Relaxed structures: Li4SrSe2I2

One point defect at a time was put into Li4SrSe2I2: Li vacancy; I vacancy (8-fold site). The perfect cell has 36 atoms. Its lattice was held, and the atoms relaxed.

A neutral Li vacancy in Li4SrSe2I2 (P4/mmm), 36-atom cell, spin-polarized, relaxed in PBEsol (GPAW):
{"group": "Imm2", "cell": {"a": 9.401, "b": 9.401, "c": 22.541}, "sites": [["I", "4c", 0.2356, 0, 0.7439], ["I", "4c", 0.2442, 0, 0.4906], ["I", "4c", 0.2448, 0, 0.0133], ["I", "4c", 0.2464, 0, 0.2547], ["Li", "2a", 0, 0, 0.1731], ["Li", "2a", 0, 0, 0.6598], ["Li", "2a", 0, 0, 0.8324], ["Li", "2b", 0, 0.5, 0.1544], ["Li", "2b", 0, 0.5, 0.2932], ["Li", "2b", 0, 0.5, 0.6748], ["Li", "2b", 0, 0.5, 0.8335], ["Li", "8e", 0.2451, 0.2588, 0.3369], ["Li", "8e", 0.2493, 0.2576, 0.6681], ["Se", "4d", 0, 0.2478, 0.1322], ["Se", "4d", 0, 0.2481, 0.8692], ["Se", "4d", 0, 0.2551, 0.6321], ["Se", "4d", 0, 0.3297, 0.3743], ["Sr", "4d", 0, 0.2483, 0.0003], ["Sr", "4d", 0, 0.2568, 0.5024]]}

A neutral I vacancy (8-fold site) in Li4SrSe2I2 (P4/mmm), 36-atom cell, spin-polarized, relaxed in PBEsol (GPAW):
{"group": "I4/mmm", "cell": {"a": 9.401, "c": 22.541}, "sites": [["I", "2b", 0, 0, 0.5], ["I", "4c", 0, 0.5, 0], ["I", "4d", 0, 0.5, 0.25], ["I", "4e", 0, 0, 0.2526], ["Li", "16n", 0, 0.2477, 0.0817], ["Li", "16n", 0, 0.251, 0.4166], ["Se", "16m", 0.2486, 0.2486, 0.1181], ["Sr", "8f", 0.25, 0.25, 0.25]]}
